Relaxed point defects in InN3Li6 (P-1)

Each is one defect in a periodic cell, named by the atoms that it adds and removes. Nearby atoms may have rearranged, and its site needn't be the most stable one. Unless it was free, the lattice is the bulk crystal's, which may come from another functional.

One In vacancy (In9Li60N30, net moment 1.6 μB), relaxed in r2SCAN:
99
Lattice="8.4058 -5.9058 -0.0004 6.9327 5.6456 -5.3794 13.7383 11.8183 0" pbc="T T T"
In 14.305 4.827 -5.355
In 8.239 4.881 -5.375
N 13.954 7.077 -5.352
In 18.138 10.774 -5.368
N 23.82 13.107 -5.362
N 19.783 16.062 -5.376
In 14.049 0.574 -5.341
N 16.251 1.247 -5.327
In 11.744 6.453 -5.349
N 20.071 7.089 -5.305
In 15.528 12.336 -5.341
N 17.691 13.034 -5.334
In 21.762 12.256 -5.204
Li 15.912 8.015 -5.088
Li 19.789 14.043 -5.09
Li 9.787 8.114 -4.955
Li 21.991 8.072 -5
Li 12.015 2.174 -4.904
Li 11.006 4.19 -3.755
Li 17.101 4.297 -3.791
Li 14.853 10.024 -3.764
Li 13.383 -1.744 -3.698
Li 10.862 0.561 -3.708
Li 20.964 9.994 -3.737
Li 9.169 2.222 -3.628
Li 15.336 2.289 -3.621
Li 8.781 6.62 -3.552
Li 21.02 6.599 -3.554
Li 13.011 8.144 -3.617
Li 19.085 8.118 -3.587
Li 23.202 9.478 -3.647
N 25.103 10.25 -3.573
Li 18.749 12.604 -3.599
Li 16.791 14.026 -3.623
N 13.258 1.365 -3.451
Li 14.961 6.59 -3.536
N 17.082 7.2 -3.472
N 10.968 7.279 -3.451
N 23.172 7.28 -3.458
N 18.975 10.209 -3.467
N 20.768 13.255 -3.509
Li 7.189 3.461 -3.393
Li 19.4 3.468 -3.375
N 9.044 4.377 -3.445
N 15.136 4.359 -3.405
Li 17.088 9.307 -3.374
N 12.874 10.229 -3.441
Li 13.29 3.482 -3.346
Li 18.727 5.907 -2.967
Li 14.859 0.036 -2.864
Li 12.634 5.947 -2.856
Li 16.453 11.82 -2.899
Li 20.39 11.526 -2.592
Li 14.168 11.533 -2.469
Li 12.478 -0.217 -2.441
Li 10.345 5.655 -2.445
Li 16.459 5.636 -2.275
Li 11.909 2.214 -2.065
Li 9.905 -0.681 -2.014
Li 5.886 2.165 -1.983
Li 21.909 8.135 -2.001
N 8.109 -1.631 -1.861
N 3.958 1.351 -1.886
N 10.125 1.382 -1.888
N 16.178 1.361 -1.873
N 5.906 4.287 -1.874
N 11.974 4.312 -1.889
N 18.083 4.338 -1.892
N 20.01 7.202 -1.893
Li 9.677 8.117 -1.933
N 15.8 10.226 -1.898
Li 8.184 1.145 -1.795
Li 8.03 4.946 -1.779
N 13.892 7.238 -1.797
Li 15.786 8.072 -1.825
Li 18.02 10.874 -1.799
Li 12.27 -2.469 -1.667
Li 9.926 3.427 -1.722
Li 20.271 4.914 -1.734
Li 14.126 4.976 -1.695
Li 13.809 9.33 -1.719
Li 19.85 9.319 -1.685
Li 14.188 1.538 -1.605
Li 16.044 3.468 -1.623
Li 11.9 7.443 -1.571
Li 15.728 13.301 -1.601
Li 18.055 7.218 -1.49
Li 9.418 -2.399 -0.475
Li 7.082 3.38 -0.442
Li 16.982 9.396 -0.405
Li 13.113 3.443 -0.342
Li 18.999 3.593 -0.211
N 11.323 -1.456 -0.057
N 5.175 -1.46 -0.002
In 13.558 -0.798 -0.003
In 10.961 0.786 -0.013
N 9.007 4.436 -0.028
N 15.083 4.377 -0.008
Li 17.131 5.103 -0.045
